Relaxed surfaces of Bi12HfO20 (I23)

Miller indices refer to the conventional cell with roughly a = 10.2 Å. A slab's termination, or an adsorbate's site, needn't be the most stable one. Unless it was free, the lattice is the bulk crystal's, which may come from another functional.

A (301) slab (48 Bi, 4 Hf and 80 O atoms), relaxed in r2SCAN with the first 48 atoms held:
132
Lattice="10.2624 0 0 5.1312 16.2263 0 0 0 27.8688" pbc="T T F"
Bi 5.271 0.486 11.602
O 11.638 10.469 11.621
O 14.263 14.412 11.597
O 10.401 3.75 11.902
Bi 10.123 5.804 11.873
O 2.601 7.547 11.95
O 7.661 7.81 12.038
Hf 5.131 12.981 12.312
O 2.53 1.926 12.585
O 7.732 2.189 12.673
O 5.27 5.985 12.722
Bi 4.992 3.931 12.751
Bi 10.402 9.25 13.021
O 4 11.551 13.027
O 11.638 15.493 13.003
O 8.361 5.288 13.152
Bi 6.947 16.135 13.216
O 8.887 15.405 13.266
O 7.033 10.576 13.514
Bi 13.578 16.047 13.481
O 4.993 8.596 13.592
O 6.262 13.696 13.742
Bi 6.984 6.932 13.79
Bi 3.278 7.197 13.878
Bi 8.41 12.274 13.991
O 11.393 5.775 14.127
Bi 12.115 12.539 14.079
O 10.124 10.876 14.277
Bi 8.446 3.424 14.388
O 12.164 8.896 14.354
O 3.755 4.067 14.603
Bi 1.816 3.336 14.653
O 13.492 14.184 14.717
O 9.132 7.921 14.842
Bi 5.271 10.221 14.848
O 6.507 3.979 14.866
O 10.401 13.486 15.147
Bi 10.123 15.54 15.118
O 7.732 1.056 15.196
O 2.53 1.319 15.283
Hf 10.262 6.491 15.557
O 12.792 11.662 15.831
O 7.732 11.925 15.918
Bi 4.992 13.667 15.996
O 5.27 15.721 15.967
O 6.507 9.002 16.248
Bi 5.271 2.76 16.266
O 9.132 5.06 16.272
O 3.918 11.023 7.326
Bi 7.55 8.697 7.593
Bi 3.777 8.982 7.619
O 6.369 2.413 7.766
O 9.659 8 8.066
Bi 7.232 0.522 8.161
Bi 9.613 5.966 8.249
O 7.381 6.61 8.166
Bi 8.644 16.175 8.437
O 3.878 4.699 8.481
O 9.114 1.141 8.567
O 5.576 8.726 8.63
Bi 4.556 12.546 8.561
O 13.154 13.918 8.563
O 7.672 14.281 8.688
O 1.752 0.825 8.987
Hf 5.137 3.332 8.989
O 8.009 9.987 9.168
O 12.922 8.965 9.347
O 10.461 12.343 9.472
O 11.329 5.725 9.716
Bi 10.214 10.279 9.689
Bi 5.292 15.842 9.732
O 4.155 1.848 9.811
Bi 3.091 6.121 10.026
O 9.803 15.309 10.138
O 8.688 5.626 10.188
Bi 6.694 6.365 10.233
O 13.69 11.832 10.201
O 7.022 0.773 10.288
Bi 12.164 13.399 10.345
O 6.202 4.227 10.393
Bi 8.25 13.583 10.553
Bi 8.567 2.522 10.763
Bi 1.858 2.746 10.782
O 6.337 12.24 10.878
O 10.186 1.135 11.187
Bi 3.323 9.747 11.28
Bi 6.994 9.955 11.329
O 6.921 15.172 11.255
O 3.211 4.48 11.447
O 8.999 10.563 11.513
O 3.867 8.908 16.356
O 8.343 14.992 16.422
Bi 12.125 9.517 16.54
O 1.79 4.3 16.614
Bi 8.454 9.725 16.589
O 10.186 2.11 16.682
O 11.468 7.231 16.991
Bi 1.858 0.499 17.087
Bi 8.567 0.723 17.106
Bi 3.119 5.889 17.316
Bi 7.033 6.072 17.524
O 11.333 15.244 17.476
O 7.022 2.472 17.581
Bi 11.825 13.106 17.636
O 4.672 4.163 17.731
O 8.559 7.64 17.667
O 13.819 13.845 17.68
Bi 8.223 13.351 17.843
O 4.155 1.397 18.058
Bi 10.423 3.629 18.136
Bi 5.083 9.193 18.179
O 6.197 13.746 18.153
O 5.33 7.129 18.397
O 7.791 10.507 18.522
O 13.14 9.484 18.7
O 1.752 2.42 18.882
Hf 10.269 16.14 18.88
O 2.541 5.191 19.181
O 10.707 10.746 19.239
O 9.114 2.104 19.302
O 8.023 5.554 19.306
Bi 9.688 6.926 19.308
Bi 3.513 3.297 19.432
O 9.009 14.772 19.388
Bi 4.482 13.506 19.62
Bi 7.232 2.723 19.707
O 12.512 12.861 19.703
O 4.528 11.471 19.803
O 6.369 0.832 20.102
Bi 8.908 10.489 20.25
Bi 12.681 10.774 20.275
O 9.049 8.448 20.543
